Relaxed structures: amorphous Hf0.9Lu0.1O1.95 on GaN

The learned potential PET-MAD made the insulator by melting and quenching. DFT then relaxed each cell, the stacks only partly.

A periodic stack with two interfaces, and hydrogen caps where the channel is cut (Ga120H18Hf32Lu4N120O79), relaxed in r2SCAN:
373
Lattice="9.5674 5.5237 0 -9.5674 5.5237 0 0 0 44.5043" pbc="T T T"
Ga 0.03 0.068 -0.003
Ga -4.738 2.779 0.029
Ga -3.131 5.59 0.027
Ga 3.241 5.526 0.054
Ga 0.029 5.552 0.066
Ga -1.562 8.332 0.098
Ga 1.605 8.305 0.352
N -3.147 1.83 0.626
N 0.041 1.906 0.622
N 3.194 1.876 0.604
N -7.954 4.633 0.647
N -4.752 4.645 0.603
N 4.833 4.571 0.585
N -3.189 7.423 0.617
N -1.562 4.622 0.657
N 8.029 4.644 0.675
N 1.627 4.667 0.685
N 0.017 7.383 0.734
N 3.224 7.397 0.664
Ga 3.193 1.857 2.548
Ga 4.801 4.583 2.547
Ga -3.174 1.833 2.571
Ga 0.006 1.86 2.568
Ga -7.972 4.632 2.623
Ga -4.781 4.613 2.571
Ga -1.593 4.598 2.595
Ga 1.598 4.604 2.605
Ga 7.975 4.616 2.599
Ga -3.206 7.377 2.572
Ga 3.21 7.357 2.638
Ga -0.012 7.357 2.666
N 0 0 3.237
N -4.784 2.762 3.237
N -1.595 2.762 3.237
N 1.595 2.762 3.237
N 4.784 2.762 3.237
N -6.378 5.524 3.237
N -3.189 5.524 3.237
N 0 5.524 3.237
N 3.189 5.524 3.237
N 6.378 5.524 3.237
N -1.595 8.286 3.237
N 1.595 8.286 3.237
Ga 0 0 5.194
Ga -4.784 2.762 5.194
Ga -1.595 2.762 5.194
Ga 1.595 2.762 5.194
Ga 4.784 2.762 5.194
Ga -6.378 5.524 5.194
Ga -3.189 5.524 5.194
Ga 0 5.524 5.194
Ga 3.189 5.524 5.194
Ga 6.378 5.524 5.194
Ga -1.595 8.286 5.194
Ga 1.595 8.286 5.194
N -3.189 1.841 5.835
N 0 1.841 5.835
N 3.189 1.841 5.835
N -7.973 4.603 5.835
N -4.784 4.603 5.835
N -1.595 4.603 5.835
N 1.595 4.603 5.835
N 4.784 4.603 5.835
N 7.973 4.603 5.835
N -3.189 7.365 5.835
N 0 7.365 5.835
N 3.189 7.365 5.835
Ga -3.189 1.841 7.792
Ga 0 1.841 7.792
Ga 3.189 1.841 7.792
Ga -7.973 4.603 7.792
Ga -4.784 4.603 7.792
Ga -1.595 4.603 7.792
Ga 1.595 4.603 7.792
Ga 4.784 4.603 7.792
Ga 7.973 4.603 7.792
Ga -3.189 7.365 7.792
Ga 0 7.365 7.792
Ga 3.189 7.365 7.792
N 0 0 8.432
N -4.784 2.762 8.432
N -1.595 2.762 8.432
N 1.595 2.762 8.432
N 4.784 2.762 8.432
N -6.378 5.524 8.432
N -3.189 5.524 8.432
N 0 5.524 8.432
N 3.189 5.524 8.432
N 6.378 5.524 8.432
N -1.595 8.286 8.432
N 1.595 8.286 8.432
Ga 0 0 10.389
Ga -4.784 2.762 10.389
Ga -1.595 2.762 10.389
Ga 1.595 2.762 10.389
Ga 4.784 2.762 10.389
Ga -6.378 5.524 10.389
Ga -3.189 5.524 10.389
Ga 0 5.524 10.389
Ga 3.189 5.524 10.389
Ga 6.378 5.524 10.389
Ga -1.595 8.286 10.389
Ga 1.595 8.286 10.389
N -3.189 1.841 11.029
N 0 1.841 11.029
N 3.189 1.841 11.029
N -7.973 4.603 11.029
N -4.784 4.603 11.029
N -1.595 4.603 11.029
N 1.595 4.603 11.029
N 4.784 4.603 11.029
N 7.973 4.603 11.029
N -3.189 7.365 11.029
N 0 7.365 11.029
N 3.189 7.365 11.029
H -3.189 1.841 12.049
H 0 1.841 12.049
H 3.189 1.841 12.049
H -7.973 4.603 12.049
H -1.595 4.603 12.049
H 4.784 4.603 12.049
H -3.189 7.365 12.049
H 0 7.365 12.049
H 3.189 7.365 12.049
H -3.189 1.841 16.009
H 0 1.841 16.009
H 3.189 1.841 16.009
H -7.973 4.603 16.009
H -1.595 4.603 16.009
H 4.784 4.603 16.009
H -3.189 7.365 16.009
H 0 7.365 16.009
H 3.189 7.365 16.009
N -3.189 1.841 17.029
N 0 1.841 17.029
N 3.189 1.841 17.029
N -7.973 4.603 17.029
N -4.784 4.603 17.029
N -1.595 4.603 17.029
N 1.595 4.603 17.029
N 4.784 4.603 17.029
N 7.973 4.603 17.029
N -3.189 7.365 17.029
N 0 7.365 17.029
N 3.189 7.365 17.029
Ga 0 0 17.669
Ga -4.784 2.762 17.669
Ga -1.595 2.762 17.669
Ga 1.595 2.762 17.669
Ga 4.784 2.762 17.669
Ga -6.378 5.524 17.669
Ga -3.189 5.524 17.669
Ga 0 5.524 17.669
Ga 3.189 5.524 17.669
Ga 6.378 5.524 17.669
Ga -1.595 8.286 17.669
Ga 1.595 8.286 17.669
N 0 0 19.626
N -4.784 2.762 19.626
N -1.595 2.762 19.626
N 1.595 2.762 19.626
N 4.784 2.762 19.626
N -6.378 5.524 19.626
N -3.189 5.524 19.626
N 0 5.524 19.626
N 3.189 5.524 19.626
N 6.378 5.524 19.626
N -1.595 8.286 19.626
N 1.595 8.286 19.626
Ga -3.189 1.841 20.266
Ga 0 1.841 20.266
Ga 3.189 1.841 20.266
Ga -7.973 4.603 20.266
Ga -4.784 4.603 20.266
Ga -1.595 4.603 20.266
Ga 1.595 4.603 20.266
Ga 4.784 4.603 20.266
Ga 7.973 4.603 20.266
Ga -3.189 7.365 20.266
Ga 0 7.365 20.266
Ga 3.189 7.365 20.266
N -3.189 1.841 22.223
N 0 1.841 22.223
N 3.189 1.841 22.223
N -7.973 4.603 22.223
N -4.784 4.603 22.223
N -1.595 4.603 22.223
N 1.595 4.603 22.223
N 4.784 4.603 22.223
N 7.973 4.603 22.223
N -3.189 7.365 22.223
N 0 7.365 22.223
N 3.189 7.365 22.223
Ga 0 0 22.863
Ga -4.784 2.762 22.863
Ga -1.595 2.762 22.863
Ga 1.595 2.762 22.863
Ga 4.784 2.762 22.863
Ga -6.378 5.524 22.863
Ga -3.189 5.524 22.863
Ga 0 5.524 22.863
Ga 3.189 5.524 22.863
Ga 6.378 5.524 22.863
Ga -1.595 8.286 22.863
Ga 1.595 8.286 22.863
N 0 0 24.82
N -4.784 2.762 24.82
N -1.595 2.762 24.82
N 1.595 2.762 24.82
N 4.784 2.762 24.82
N -6.378 5.524 24.82
N -3.189 5.524 24.82
N 0 5.524 24.82
N 3.189 5.524 24.82
N 6.378 5.524 24.82
N -1.595 8.286 24.82
N 1.595 8.286 24.82
Ga 0.01 1.837 25.445
Ga -1.602 4.605 25.407
Ga 1.597 4.597 25.44
Ga 1.593 10.119 25.422
Ga -4.79 4.588 25.505
Ga 4.777 4.604 25.517
Ga 7.961 4.597 25.472
Ga -6.37 7.364 25.478
Ga -3.196 7.373 25.493
Ga -0.012 7.376 25.46
Ga 3.194 7.364 25.49
Ga 6.366 7.353 25.472
N -1.635 4.592 27.321
N 1.572 10.071 27.329
N 0.01 1.805 27.381
N 1.56 4.572 27.365
N -6.371 7.332 27.429
N 6.361 7.318 27.427
N -0.043 7.361 27.406
N -1.634 10.094 27.408
N -4.815 4.542 27.506
N 4.733 4.608 27.497
N -3.229 7.361 27.456
N 3.19 7.355 27.464
Ga -1.6 2.744 27.903
Ga -0.039 5.494 27.899
Ga 1.597 2.741 28.046
Ga -6.47 5.489 28.027
Ga -3.195 5.512 28.006
Ga 1.566 8.266 28.013
Ga -0.013 10.983 27.95
Ga 3.094 5.522 28.102
Ga 6.381 5.492 28.138
Ga 4.748 2.753 28.154
Ga 4.806 8.188 28.182
Ga -1.626 8.276 28.15
O -1.448 2.89 29.71
O -0.265 5.546 29.748
O -6.673 5.221 29.848
O 0.182 10.897 29.755
O 1.719 2.725 29.87
O -3.129 5.314 29.86
O 2.55 5.57 29.888
O 1.407 8.196 29.866
O 4.671 2.955 30.026
O 6.454 5.475 29.983
O -1.873 8.381 29.957
O 4.974 8.065 30.117
Lu -4.921 4.57 30.758
Lu -0.02 1.685 30.852
Hf -1.549 4.507 30.893
Hf 0.995 6.523 31.027
Hf 2.992 3.856 31.132
Hf -3.224 9.167 31.137
Hf 1.348 9.88 31.13
Hf 5.69 6.63 31.613
O 0.012 3.577 31.773
O 4.628 4.878 31.752
O -2.032 1.842 32.085
O -6.479 4.221 32.204
O -0.857 6.034 32.178
O 1.861 5.272 32.334
O 0.886 8.183 32.342
O -9.266 5.592 32.358
O 2.704 2.507 32.578
O -3.771 4.938 32.666
O 6.964 4.94 32.723
O -3.221 7.902 32.812
O 4.874 7.608 33.209
Hf 0.529 4.18 33.58
Hf -2.336 6.196 33.589
Hf -1.248 0.873 33.707
Hf -5.304 3.985 33.805
O 0.395 2.064 34.15
O -1.423 4.312 34.055
Hf 0.95 7.962 34.314
Hf 2.595 1.895 34.456
Hf -3.153 9.2 34.516
O -1.23 7.728 34.632
O -6.454 5.411 34.787
O 0.724 6.073 34.826
O 2.037 3.832 34.928
O 5.249 5.148 34.885
O -4.976 7.907 34.944
O 2.95 8.151 34.92
O -2.539 1.868 35.056
O 8.092 4.865 35.056
Hf 4.85 6.945 35.486
O -4.406 3.567 35.617
O -2.801 5.798 35.556
O 0.886 9.347 35.717
Hf -2.332 3.723 35.858
Hf 1.553 5.033 36.437
O -0.621 4.63 36.64
O 3.254 6.006 36.6
Hf -1.258 6.858 36.62
O 2.574 1.865 36.681
Hf -6.778 4.246 36.663
O -2.966 8.246 36.674
Hf -0.527 10.443 36.837
Hf -5.001 7.473 36.935
O -0.559 1.392 37.159
O -5.195 5.399 37.446
O 5.448 6.885 37.522
O -8.207 5.268 37.74
O 0.585 6.431 37.7
O 4.506 3.803 37.83
O -2.65 3.628 37.937
O 7.35 5.118 37.894
O -0.686 8.604 37.882
O 1.444 3.852 38.026
O 2.648 8.417 38.098
Hf 1.181 1.81 38.22
O -2.015 6.191 38.3
Hf 4.112 5.666 38.43
Hf -2.296 1.515 38.73
Hf -3.064 9.003 38.749
Hf -3.713 5.221 38.843
Hf -0.453 4.698 38.876
O -4.287 7.225 38.994
Hf 0.91 8.078 39.046
O -0.602 2.634 39.227
O 5.627 5.113 39.743
O 2.036 1.505 40.1
O 3.05 6.05 40.132
O -3.458 2.333 40.283
O 8.27 6.05 40.281
O 0.212 6.499 40.264
O 0.745 4.043 40.443
O -2.011 4.926 40.376
O -2.134 8.362 40.433
O -4.675 5.047 40.618
O 0.486 9.257 40.553
Lu 0.124 2.127 41.341
Hf -5.849 6.622 41.253
Lu 5.024 6.267 41.505
Hf -1.446 6.722 41.526
Hf -1.107 10.04 41.498
Hf 1.655 5.271 41.558
Hf -3.227 3.778 41.666
O -4.975 7.907 42.471
O -1.607 2.933 42.6
O 6.585 5.297 42.608
O -0.03 0.226 42.688
O -4.58 2.685 42.709
O 1.537 3.279 42.662
O -6.568 5.571 42.659
O -2.832 5.639 42.7
O 3.309 5.654 42.742
O 0.116 5.921 42.749
O -1.259 8.32 42.806
Ga -4.797 8.264 44.284
Ga 1.633 2.854 44.439
Ga 6.445 5.497 44.435
Ga -1.563 2.785 44.458
Ga -6.369 5.564 44.458

A periodic stack with two interfaces, and hydrogen caps where the channel is cut (Ga120H18Hf32Lu4N120O79), relaxed in r2SCAN:
373
Lattice="9.5674 5.5237 0 -9.5674 5.5237 0 0 0 44.5633" pbc="T T T"
Ga 4.776 2.793 0.063
Ga -3.282 5.515 0.053
Ga -0.026 5.501 0.095
Ga 3.146 5.484 0.057
Ga 9.505 5.54 0.091
Ga 1.56 8.322 0.09
Ga 4.744 8.302 0.062
N 3.159 1.849 0.583
N -3.194 1.875 0.62
N -1.655 4.622 0.639
N 7.887 4.567 0.56
N 3.15 7.347 0.64
N 0.002 1.864 0.663
N -8.015 4.635 0.685
N -4.865 4.599 0.687
N 1.568 4.567 0.665
N 4.776 4.633 0.663
N -3.215 7.36 0.656
N -0.023 7.354 0.665
Ga -3.184 1.844 2.58
Ga 3.178 1.841 2.564
Ga 0.008 1.852 2.596
Ga -7.973 4.613 2.615
Ga -4.798 4.605 2.615
Ga -1.606 4.602 2.598
Ga 1.595 4.591 2.603
Ga 4.791 4.611 2.602
Ga 7.952 4.592 2.556
Ga -3.188 7.367 2.596
Ga -0.008 7.366 2.606
Ga 3.184 7.361 2.602
N 0 0 3.237
N -4.784 2.762 3.237
N -1.595 2.762 3.237
N 1.595 2.762 3.237
N 4.784 2.762 3.237
N -6.378 5.524 3.237
N -3.189 5.524 3.237
N 0 5.524 3.237
N 3.189 5.524 3.237
N 6.378 5.524 3.237
N -1.595 8.286 3.237
N 1.595 8.286 3.237
Ga 0 0 5.194
Ga -4.784 2.762 5.194
Ga -1.595 2.762 5.194
Ga 1.595 2.762 5.194
Ga 4.784 2.762 5.194
Ga -6.378 5.524 5.194
Ga -3.189 5.524 5.194
Ga 0 5.524 5.194
Ga 3.189 5.524 5.194
Ga 6.378 5.524 5.194
Ga -1.595 8.286 5.194
Ga 1.595 8.286 5.194
N -3.189 1.841 5.835
N 0 1.841 5.835
N 3.189 1.841 5.835
N -7.973 4.603 5.835
N -4.784 4.603 5.835
N -1.595 4.603 5.835
N 1.595 4.603 5.835
N 4.784 4.603 5.835
N 7.973 4.603 5.835
N -3.189 7.365 5.835
N 0 7.365 5.835
N 3.189 7.365 5.835
Ga -3.189 1.841 7.791
Ga 0 1.841 7.791
Ga 3.189 1.841 7.791
Ga -7.973 4.603 7.791
Ga -4.784 4.603 7.791
Ga -1.595 4.603 7.791
Ga 1.595 4.603 7.791
Ga 4.784 4.603 7.791
Ga 7.973 4.603 7.791
Ga -3.189 7.365 7.791
Ga 0 7.365 7.791
Ga 3.189 7.365 7.791
N 0 0 8.432
N -4.784 2.762 8.432
N -1.595 2.762 8.432
N 1.595 2.762 8.432
N 4.784 2.762 8.432
N -6.378 5.524 8.432
N -3.189 5.524 8.432
N 0 5.524 8.432
N 3.189 5.524 8.432
N 6.378 5.524 8.432
N -1.595 8.286 8.432
N 1.595 8.286 8.432
Ga 0 0 10.389
Ga -4.784 2.762 10.389
Ga -1.595 2.762 10.389
Ga 1.595 2.762 10.389
Ga 4.784 2.762 10.389
Ga -6.378 5.524 10.389
Ga -3.189 5.524 10.389
Ga 0 5.524 10.389
Ga 3.189 5.524 10.389
Ga 6.378 5.524 10.389
Ga -1.595 8.286 10.389
Ga 1.595 8.286 10.389
N -3.189 1.841 11.029
N 0 1.841 11.029
N 3.189 1.841 11.029
N -7.973 4.603 11.029
N -4.784 4.603 11.029
N -1.595 4.603 11.029
N 1.595 4.603 11.029
N 4.784 4.603 11.029
N 7.973 4.603 11.029
N -3.189 7.365 11.029
N 0 7.365 11.029
N 3.189 7.365 11.029
H -3.189 1.841 12.049
H 0 1.841 12.049
H 3.189 1.841 12.049
H -7.973 4.603 12.049
H -1.595 4.603 12.049
H 4.784 4.603 12.049
H -3.189 7.365 12.049
H 0 7.365 12.049
H 3.189 7.365 12.049
H -3.189 1.841 16.009
H 0 1.841 16.009
H 3.189 1.841 16.009
H -7.973 4.603 16.009
H -1.595 4.603 16.009
H 4.784 4.603 16.009
H -3.189 7.365 16.009
H 0 7.365 16.009
H 3.189 7.365 16.009
N -3.189 1.841 17.029
N 0 1.841 17.029
N 3.189 1.841 17.029
N -7.973 4.603 17.029
N -4.784 4.603 17.029
N -1.595 4.603 17.029
N 1.595 4.603 17.029
N 4.784 4.603 17.029
N 7.973 4.603 17.029
N -3.189 7.365 17.029
N 0 7.365 17.029
N 3.189 7.365 17.029
Ga 0 0 17.669
Ga -4.784 2.762 17.669
Ga -1.595 2.762 17.669
Ga 1.595 2.762 17.669
Ga 4.784 2.762 17.669
Ga -6.378 5.524 17.669
Ga -3.189 5.524 17.669
Ga 0 5.524 17.669
Ga 3.189 5.524 17.669
Ga 6.378 5.524 17.669
Ga -1.595 8.286 17.669
Ga 1.595 8.286 17.669
N 0 0 19.626
N -4.784 2.762 19.626
N -1.595 2.762 19.626
N 1.595 2.762 19.626
N 4.784 2.762 19.626
N -6.378 5.524 19.626
N -3.189 5.524 19.626
N 0 5.524 19.626
N 3.189 5.524 19.626
N 6.378 5.524 19.626
N -1.595 8.286 19.626
N 1.595 8.286 19.626
Ga -3.189 1.841 20.266
Ga 0 1.841 20.266
Ga 3.189 1.841 20.266
Ga -7.973 4.603 20.266
Ga -4.784 4.603 20.266
Ga -1.595 4.603 20.266
Ga 1.595 4.603 20.266
Ga 4.784 4.603 20.266
Ga 7.973 4.603 20.266
Ga -3.189 7.365 20.266
Ga 0 7.365 20.266
Ga 3.189 7.365 20.266
N -3.189 1.841 22.223
N 0 1.841 22.223
N 3.189 1.841 22.223
N -7.973 4.603 22.223
N -4.784 4.603 22.223
N -1.595 4.603 22.223
N 1.595 4.603 22.223
N 4.784 4.603 22.223
N 7.973 4.603 22.223
N -3.189 7.365 22.223
N 0 7.365 22.223
N 3.189 7.365 22.223
Ga 0 0 22.863
Ga -4.784 2.762 22.863
Ga -1.595 2.762 22.863
Ga 1.595 2.762 22.863
Ga 4.784 2.762 22.863
Ga -6.378 5.524 22.863
Ga -3.189 5.524 22.863
Ga 0 5.524 22.863
Ga 3.189 5.524 22.863
Ga 6.378 5.524 22.863
Ga -1.595 8.286 22.863
Ga 1.595 8.286 22.863
N 0 0 24.82
N -4.784 2.762 24.82
N -1.595 2.762 24.82
N 1.595 2.762 24.82
N 4.784 2.762 24.82
N -6.378 5.524 24.82
N -3.189 5.524 24.82
N 0 5.524 24.82
N 3.189 5.524 24.82
N 6.378 5.524 24.82
N -1.595 8.286 24.82
N 1.595 8.286 24.82
Ga 4.773 4.592 25.431
Ga -1.577 10.123 25.431
Ga 0.003 1.845 25.483
Ga -3.178 1.853 25.453
Ga -7.963 4.602 25.5
Ga -4.777 4.609 25.473
Ga -1.594 4.606 25.477
Ga 1.599 4.605 25.471
Ga -6.378 7.362 25.495
Ga -3.19 7.369 25.468
Ga 0.007 7.364 25.475
Ga 3.184 7.363 25.471
N -1.531 10.126 27.349
N -3.146 1.845 27.402
N 0.037 1.855 27.429
N -4.738 4.605 27.415
N -1.572 4.613 27.409
N 1.635 4.614 27.41
N 4.78 4.573 27.35
N -3.173 7.386 27.403
N 0.033 7.363 27.427
N 3.195 7.363 27.419
N -7.921 4.599 27.48
N -6.364 7.35 27.471
Ga 6.402 5.487 27.84
Ga -4.748 2.758 27.993
Ga 3.231 5.523 28.046
Ga -1.574 8.291 28.009
Ga -1.561 2.779 28.101
Ga 1.614 2.784 28.078
Ga -9.529 5.544 28.067
Ga -6.31 5.513 28.114
Ga -3.14 5.54 28.081
Ga 0.029 5.512 28.055
Ga -4.75 8.289 28.075
Ga 1.605 8.27 28.106
O 6.346 5.247 29.652
O 4.71 8.093 29.824
O -1.444 8.426 29.84
O -1.365 2.951 29.897
O 1.637 3.112 29.926
O 3.566 5.417 29.89
O 0.115 5.524 29.886
O 9.484 5.515 29.894
O -3.2 5.807 29.871
O -4.926 8.184 29.938
O -6.021 5.321 29.994
O 1.647 8.239 30.021
Hf 7.988 4.734 30.775
Hf 5.151 6.374 30.918
Hf -0.02 3.726 31.039
Hf 3.169 9.12 30.97
Hf 3.249 3.748 31.101
Hf -4.499 6.488 31.116
Lu -0.143 7.245 31.146
O 6.967 6.238 31.824
O 3.354 1.944 32.135
O 1.733 4.484 32.245
O 4.159 7.714 32.21
O 4.632 4.822 32.252
O -0.737 5.314 32.349
O -4.378 4.859 32.413
O -1.078 9.081 32.376
O 0.245 2.198 32.459
O -7.314 4.369 32.546
O -3.027 7.131 32.5
O 0.967 7.306 33.073
O -2.505 3.24 33.311
Hf -2.456 5.325 33.374
Lu -1.452 1.373 33.522
Hf 1.93 1.486 33.495
Hf -4.488 3.176 33.681
Hf 1.073 5.437 33.882
Hf -2.26 8.525 33.972
O -9.014 5.562 34.144
O 7.035 5.011 34.231
Hf 1.363 9.053 34.159
Hf 5.019 5.064 34.284
O 2.981 5.656 34.453
O 5.291 3.127 34.731
O 1.754 3.041 34.804
O -1.887 6.657 34.849
O 5.232 7.054 34.849
O 3.362 8.794 34.792
O -6.294 6.399 34.913
O -0.536 4.549 35.005
O -3.806 4.712 35.184
O -0.551 8.906 35.164
O -0.972 1.639 35.55
O 1.399 7.175 35.695
Hf 3.454 6.977 36.049
Hf -5.799 4.978 36.197
O 1.718 9.975 36.163
Hf -0.012 11.023 36.205
Lu 3.636 2.854 36.288
Hf 0.28 3.065 36.359
O 4.447 5.135 36.385
Hf -2.088 5.245 36.48
Hf -0.228 7.717 36.854
O 0.973 1.359 37.155
O -1.464 3.478 37.423
O 1.884 3.965 37.406
O -0.164 5.694 37.367
O -5.496 6.559 37.437
O -2.243 7.095 37.39
O 3.723 8.722 37.399
O -0.841 9.668 37.614
O -3.559 4.859 37.897
O 5.976 7.015 37.869
O 5.221 3.337 38.011
O 3.193 6.304 38.224
Hf 5.095 5.285 38.41
O 1.035 7.702 38.44
Hf -3.904 6.951 38.646
Hf -2.936 3.097 38.725
Hf 1.334 5.399 38.687
Hf 2.844 8.257 39.111
Hf -1.342 9.636 39.499
O 6.802 5.423 39.816
O -2.495 7.997 40.017
O -1.531 2.914 40.221
O 1.666 3.892 40.197
O 4.831 8.226 40.2
O -0.132 0.117 40.292
O -6.795 4.403 40.295
O 4.26 5.035 40.334
O -0.155 5.632 40.277
O -3.82 5.599 40.357
O -5.17 7.687 40.421
O 0.073 8.771 40.665
O 2.332 6.996 40.783
Hf 3.325 3.517 41.379
Hf -0.022 3.877 41.411
Lu -1.685 1.082 41.469
Hf -5.079 4.48 41.499
Hf 4.317 6.59 41.644
Hf 0.372 7.077 41.626
Hf 1.147 10.252 41.606
Hf -3.434 7.258 41.663
O 1.625 2.932 42.571
O 6.084 6.007 42.629
O -1.259 2.837 42.749
O -6.613 5.34 42.667
O -1.622 7.675 42.67
O 4.877 2.91 42.782
O 3.277 5.316 42.771
O 0.122 5.404 42.813
O -3.756 5.556 42.824
O 9.381 5.62 42.833
O 4.523 8.374 42.772
O 1.293 8.502 42.843
Ga 1.563 2.761 44.451
Ga -6.431 5.522 44.532
Ga 6.309 5.573 44.468
Ga -1.613 8.211 44.486
Ga -1.578 2.787 44.555
